Relaxed structures from a DFT study of gaseous SnFBr; name: bromofluorotin

They can include metastable forms and fragments. An ion may have rearranged or come apart. Learned potentials proposed many of the starting structures.

The neutral form of SnFBr (1 Br, 1 F and 1 Sn atoms, singlet), relaxed in ωB97X-D3(BJ):
3
pbc="F F F"
Sn 0.259 0.855 0.425
F -1.476 0.023 0.658
Br 1.217 -0.877 -1.083

The cation of SnFBr (1 Br, 1 F and 1 Sn atoms, charge +1, doublet), relaxed in ωB97X-D3(BJ):
3
pbc="F F F"
Sn 0.178 0.66 0.334
F -1.568 0.162 0.805
Br 1.39 -0.821 -1.139

The anion of SnFBr (1 Br, 1 F and 1 Sn atoms, charge -1, doublet), relaxed in ωB97X-D3(BJ):
3
pbc="F F F"
Sn 0.105 0.962 0.413
F -1.541 -0.174 0.646
Br 1.436 -0.788 -1.059
